Relaxed structures: InAs0.375P0.625/In0.75Al0.25As0.5P0.5 on In0.75Al0.25As(001)

Each layer is strained to the substrate's lattice, and an alloy is one quasirandom cell.

A superlattice of the two layers (Al6As23In42P25), relaxed in r2SCAN:
96
Lattice="8.4584 0 0 0 8.4584 0 0 0 35.071" pbc="T T T"
In 8.376 0.029 0.715
In 8.389 4.202 0.687
In 4.311 0.055 0.762
In 4.299 4.177 0.769
As 2.1 0.022 2.184
As 2.092 4.209 2.189
P 6.361 0.004 2.27
P 6.37 4.227 2.253
In 2.1 2.113 3.748
In 6.361 2.12 3.701
In 2.074 6.346 3.718
In 6.384 6.34 3.708
As 4.241 2.115 5.245
As 4.231 6.343 5.218
P 8.457 6.344 5.21
As 8.448 2.114 5.272
In 0 4.291 6.73
In 8.458 8.396 6.733
In 4.229 4.237 6.774
In 4.229 8.45 6.777
P 2.099 4.246 8.198
P 6.359 4.247 8.19
P 2.098 8.44 8.204
P 6.36 8.439 8.196
In 2.064 2.117 9.626
In 6.391 2.116 9.608
In 2.109 6.339 9.673
In 6.349 6.34 9.654
As 4.235 2.115 11.108
P 8.448 2.123 11.118
P 4.239 6.34 11.092
P 8.449 6.332 11.11
In 8.425 8.45 12.539
In 8.422 4.234 12.579
In 4.268 4.284 12.593
In 4.262 8.4 12.585
P 6.359 8.431 14.031
As 2.118 4.263 14.096
P 6.343 4.25 14.073
As 2.098 8.419 14.07
In 6.325 2.093 15.456
In 6.381 6.36 15.538
In 2.139 2.102 15.563
In 2.076 6.351 15.686
As 8.427 2.118 17.005
As 4.267 2.011 17.085
P 8.404 6.332 17.098
As 4.283 6.439 17.137
Al 4.27 0.017 18.53
In 4.303 4.204 18.544
In 8.411 8.451 18.527
In 8.376 4.226 18.554
As 2.218 0.006 19.893
As 6.233 0.111 20.028
As 2.119 4.23 19.975
P 6.329 4.119 20.09
In 6.317 6.311 21.425
In 2.166 2.099 21.475
Al 6.306 2.158 21.462
In 2.149 6.367 21.463
P 8.353 2.122 22.719
P 8.45 6.341 22.807
P 4.347 2.134 22.91
As 4.248 6.335 23.038
In 8.393 0.023 24.171
Al 4.3 0.081 24.217
In 8.444 4.21 24.213
Al 4.251 4.156 24.269
As 2.207 0.03 25.531
P 6.248 0.02 25.568
P 2.222 4.2 25.554
P 6.241 4.214 25.584
In 6.324 2.108 27.038
In 2.182 6.311 27.028
In 6.281 6.355 26.995
In 2.126 2.148 27.073
P 8.442 2.13 28.448
As 8.441 6.322 28.477
As 4.238 2.031 28.628
As 4.254 6.426 28.659
In 8.438 0.061 29.931
Al 4.248 0.02 30.036
In 8.387 4.159 29.985
In 4.293 4.21 30.092
As 2.186 0.02 31.384
As 6.272 0.121 31.456
As 2.08 4.217 31.479
P 6.372 4.111 31.565
Al 6.338 2.14 32.926
In 6.382 6.33 32.862
In 2.068 6.372 32.94
In 2.132 2.095 32.991
P 4.366 2.12 34.31
P 8.331 2.1 34.272
As 4.254 6.342 34.378
P 8.425 6.359 34.373
